Relaxed structures from a DFT study of Mo(cyclo[CCHCHCHCHCH]) adsorbed on Mo(321)

They can include metastable forms and reference structures, such as a clean host or a free molecule. Learned potentials proposed many of the starting structures, and made any amorphous part.

A slab (C6H5Mo67), relaxed in rev-vdW-DF2 with the first 30 atoms held:
78
Lattice="9.9571 0 0 -1.9914 11.1768 0 0 0 25" pbc="T T F"
Mo 0 0 6
Mo 7.966 1.863 6
Mo 5.974 3.726 6
Mo 3.983 5.588 6
Mo 1.991 7.451 6
Mo 0 9.314 6
Mo 2.987 0.532 6.841
Mo 0.996 2.395 6.841
Mo 8.961 4.258 6.841
Mo 6.97 6.121 6.841
Mo 4.978 7.983 6.841
Mo 2.987 9.846 6.841
Mo 5.974 1.065 7.683
Mo 3.983 2.927 7.683
Mo 1.991 4.79 7.683
Mo 0 6.653 7.683
Mo 7.966 8.516 7.683
Mo 5.974 10.379 7.683
Mo 8.961 1.597 8.525
Mo 6.97 3.46 8.525
Mo 4.978 5.322 8.525
Mo 2.987 7.185 8.525
Mo 0.996 9.048 8.525
Mo -0.996 10.911 8.525
Mo 3.983 0.266 9.366
Mo 1.991 2.129 9.366
Mo 0 3.992 9.366
Mo 7.966 5.854 9.366
Mo 5.974 7.717 9.366
Mo 3.983 9.58 9.366
Mo 6.993 0.788 10.22
Mo 5.001 2.646 10.204
Mo 3.003 4.515 10.202
Mo 0.986 6.401 10.18
Mo -0.985 8.246 10.215
Mo 6.991 10.113 10.237
Mo 4.018 6.902 11.035
Mo 0.03 10.617 11.044
Mo 0.037 1.31 11.064
Mo 8.007 3.175 11.078
Mo 6.018 5.033 11.064
Mo 2.015 8.76 11.08
Mo 3.028 1.827 11.905
Mo 1.015 3.717 11.893
Mo -0.97 5.602 11.91
Mo 7.008 7.439 11.884
Mo 5.005 9.274 11.918
Mo 3.029 11.138 11.916
Mo 2.02 6.106 12.678
Mo 7.968 0.535 12.79
Mo 6.007 2.367 12.763
Mo 4.057 4.187 12.762
Mo 0.035 8.017 12.836
Mo 7.947 9.855 12.758
Mo 0.949 1.113 13.462
Mo 8.969 2.977 13.499
Mo 6.989 4.804 13.517
Mo 4.967 6.61 13.499
Mo 2.999 8.491 13.614
Mo 0.945 10.428 13.575
Mo 3.948 1.622 14.242
Mo 1.995 3.47 14.25
Mo 5.946 8.995 14.229
Mo 3.939 10.876 14.239
Mo 0.104 5.434 14.308
Mo 7.81 7.116 14.282
Mo 2.942 5.846 14.947
C -0.111 7.509 15.062
C -0.255 8.967 15.197
H -1.271 9.376 15.328
C 2.149 9.244 15.706
C 0.799 9.799 15.71
C 1.055 6.915 15.804
C 2.28 7.774 15.786
H 2.885 9.803 16.311
H 0.546 10.624 16.382
H 3.064 7.476 16.534
H 0.806 6.506 16.801

A slab (C6H5Mo67), relaxed in rev-vdW-DF2 with the first 30 atoms held:
78
Lattice="9.9571 0 0 -1.9914 11.1768 0 0 0 25" pbc="T T F"
Mo 0 0 6
Mo 7.966 1.863 6
Mo 5.974 3.726 6
Mo 3.983 5.588 6
Mo 1.991 7.451 6
Mo 0 9.314 6
Mo 2.987 0.532 6.841
Mo 0.996 2.395 6.841
Mo 8.961 4.258 6.841
Mo 6.97 6.121 6.841
Mo 4.978 7.983 6.841
Mo 2.987 9.846 6.841
Mo 5.974 1.065 7.683
Mo 3.983 2.927 7.683
Mo 1.991 4.79 7.683
Mo 0 6.653 7.683
Mo 7.966 8.516 7.683
Mo 5.974 10.379 7.683
Mo 8.961 1.597 8.525
Mo 6.97 3.46 8.525
Mo 4.978 5.322 8.525
Mo 2.987 7.185 8.525
Mo 0.996 9.048 8.525
Mo -0.996 10.911 8.525
Mo 3.983 0.266 9.366
Mo 1.991 2.129 9.366
Mo 0 3.992 9.366
Mo 7.966 5.854 9.366
Mo 5.974 7.717 9.366
Mo 3.983 9.58 9.366
Mo 6.992 0.804 10.214
Mo 5.005 2.66 10.213
Mo 3.011 4.513 10.202
Mo 1.016 6.377 10.198
Mo -0.999 8.252 10.196
Mo 6.985 10.101 10.226
Mo 0.046 1.294 11.07
Mo 8.01 3.172 11.065
Mo 6.023 5.037 11.068
Mo 4.027 6.899 11.071
Mo 2.026 8.766 11.068
Mo 0.028 10.61 11.075
Mo 3.021 1.824 11.904
Mo 1.041 3.702 11.895
Mo -0.962 5.562 11.895
Mo 6.986 7.453 11.912
Mo 5 9.318 11.886
Mo 3.024 11.148 11.905
Mo 0.024 7.947 12.679
Mo 7.978 0.564 12.75
Mo 5.993 2.405 12.763
Mo 4.018 4.239 12.752
Mo 2.075 6.065 12.773
Mo 7.977 9.82 12.849
Mo 1.003 1.132 13.514
Mo 8.929 2.931 13.492
Mo 6.98 4.817 13.507
Mo 5.009 6.657 13.48
Mo 2.948 8.468 13.526
Mo 0.96 10.321 13.653
Mo 3.969 1.588 14.205
Mo 1.978 3.441 14.242
Mo 5.797 9.157 14.248
Mo 3.932 10.92 14.233
Mo 0.032 5.295 14.254
Mo 8.096 7.204 14.33
Mo 0.897 7.722 14.982
C -1.061 10.385 15.03
C 7.75 9.419 15.057
H 0.603 0.229 15.42
C 0.162 9.892 15.746
H 0.876 10.683 16.046
C 7.662 8.442 16.141
H 6.681 8.148 16.553
C 0.075 8.819 16.735
C -1.137 8.1 16.891
H 0.829 8.774 17.528
H -1.231 7.391 17.718

A slab (C6H5Mo67), relaxed in rev-vdW-DF2 with the first 30 atoms held:
78
Lattice="9.9571 0 0 -1.9914 11.1768 0 0 0 25" pbc="T T F"
Mo 0 0 6
Mo 7.966 1.863 6
Mo 5.974 3.726 6
Mo 3.983 5.588 6
Mo 1.991 7.451 6
Mo 0 9.314 6
Mo 2.987 0.532 6.841
Mo 0.996 2.395 6.841
Mo 8.961 4.258 6.841
Mo 6.97 6.121 6.841
Mo 4.978 7.983 6.841
Mo 2.987 9.846 6.841
Mo 5.974 1.065 7.683
Mo 3.983 2.927 7.683
Mo 1.991 4.79 7.683
Mo 0 6.653 7.683
Mo 7.966 8.516 7.683
Mo 5.974 10.379 7.683
Mo 8.961 1.597 8.525
Mo 6.97 3.46 8.525
Mo 4.978 5.322 8.525
Mo 2.987 7.185 8.525
Mo 0.996 9.048 8.525
Mo -0.996 10.911 8.525
Mo 3.983 0.266 9.366
Mo 1.991 2.129 9.366
Mo 0 3.992 9.366
Mo 7.966 5.854 9.366
Mo 5.974 7.717 9.366
Mo 3.983 9.58 9.366
Mo 6.989 0.791 10.223
Mo 4.997 2.643 10.204
Mo 3.003 4.521 10.21
Mo 1.018 6.387 10.204
Mo -0.978 8.247 10.223
Mo 6.991 10.11 10.215
Mo 0.041 1.302 11.067
Mo 7.998 3.164 11.063
Mo 6.015 5.037 11.065
Mo 4.02 6.898 11.075
Mo 2.032 8.76 11.076
Mo 0.046 10.623 11.068
Mo 0.997 3.703 11.848
Mo 3.029 1.837 11.91
Mo -0.966 5.576 11.9
Mo 7.017 7.445 11.893
Mo 5.017 9.284 11.922
Mo 3.016 11.154 11.933
Mo 4.027 4.232 12.704
Mo 7.974 0.525 12.776
Mo 5.974 2.381 12.785
Mo 1.99 6.119 12.771
Mo 0.022 7.998 12.758
Mo 7.987 9.866 12.769
Mo 0.974 1.05 13.488
Mo 8.952 2.946 13.472
Mo 6.973 4.811 13.465
Mo 4.962 6.644 13.549
Mo 2.966 8.507 13.545
Mo 0.99 10.412 13.5
Mo 1.98 3.402 14.22
Mo 0.016 5.359 14.232
Mo 7.949 7.189 14.208
Mo 5.95 9.017 14.231
Mo 3.969 10.884 14.241
Mo 3.968 1.678 14.344
Mo 2.996 5.595 15.131
H 5.714 4.129 15.637
C 3.641 3.443 15.885
C 4.738 4.385 16.065
H 1.57 3.138 16.607
C 2.431 3.831 16.588
C 4.636 5.554 16.867
H 5.51 6.197 16.98
C 2.285 5.072 17.299
C 3.401 5.923 17.456
H 1.325 5.319 17.754
H 3.313 6.854 18.016

A slab (C6H5Mo67), relaxed in rev-vdW-DF2 with the first 30 atoms held:
78
Lattice="9.9571 0 0 -1.9914 11.1768 0 0 0 25" pbc="T T F"
Mo 0 0 6
Mo 7.966 1.863 6
Mo 5.974 3.726 6
Mo 3.983 5.588 6
Mo 1.991 7.451 6
Mo 0 9.314 6
Mo 2.987 0.532 6.841
Mo 0.996 2.395 6.841
Mo 8.961 4.258 6.841
Mo 6.97 6.121 6.841
Mo 4.978 7.983 6.841
Mo 2.987 9.846 6.841
Mo 5.974 1.065 7.683
Mo 3.983 2.927 7.683
Mo 1.991 4.79 7.683
Mo 0 6.653 7.683
Mo 7.966 8.516 7.683
Mo 5.974 10.379 7.683
Mo 8.961 1.597 8.525
Mo 6.97 3.46 8.525
Mo 4.978 5.322 8.525
Mo 2.987 7.185 8.525
Mo 0.996 9.048 8.525
Mo -0.996 10.911 8.525
Mo 3.983 0.266 9.366
Mo 1.991 2.129 9.366
Mo 0 3.992 9.366
Mo 7.966 5.854 9.366
Mo 5.974 7.717 9.366
Mo 3.983 9.58 9.366
Mo 6.982 0.793 10.24
Mo 4.995 2.661 10.218
Mo 3.008 4.525 10.215
Mo 1.016 6.382 10.209
Mo -0.978 8.247 10.214
Mo 6.977 10.106 10.181
Mo 0.025 1.316 11.037
Mo 7.997 3.177 11.037
Mo 6.021 5.031 11.082
Mo 4.024 6.894 11.073
Mo 2.025 8.759 11.075
Mo 0.028 10.638 11.066
Mo 3.045 1.851 11.914
Mo 1.016 3.722 11.866
Mo -0.968 5.568 11.901
Mo 7.017 7.439 11.9
Mo 5.011 9.286 11.893
Mo 3.027 11.154 11.899
Mo 7.959 0.53 12.732
Mo 7.967 9.871 12.726
Mo 6.002 2.4 12.782
Mo 4.02 4.243 12.783
Mo 2.004 6.085 12.779
Mo 0.036 7.921 12.805
Mo 9.006 2.945 13.514
Mo 6.966 4.829 13.481
Mo 4.96 6.687 13.516
Mo 2.987 8.492 13.501
Mo 0.961 10.33 13.534
Mo 0.975 1.11 13.595
Mo 3.977 1.535 14.245
Mo 3.947 10.856 14.197
Mo 2.007 3.472 14.28
Mo -0.014 5.313 14.309
Mo 7.983 7.187 14.265
Mo 5.987 9.007 14.256
Mo -1.083 9.863 14.986
H 8.43 0.953 15.605
C 9.363 1.524 15.569
C 0.647 0.747 15.704
C 9.243 2.941 15.865
C 1.824 1.596 15.961
C 0.497 3.7 16.213
H 2.75 1.065 16.271
H 8.292 3.278 16.285
C 1.729 2.971 16.408
H 0.371 4.607 16.823
H 2.53 3.391 17.021
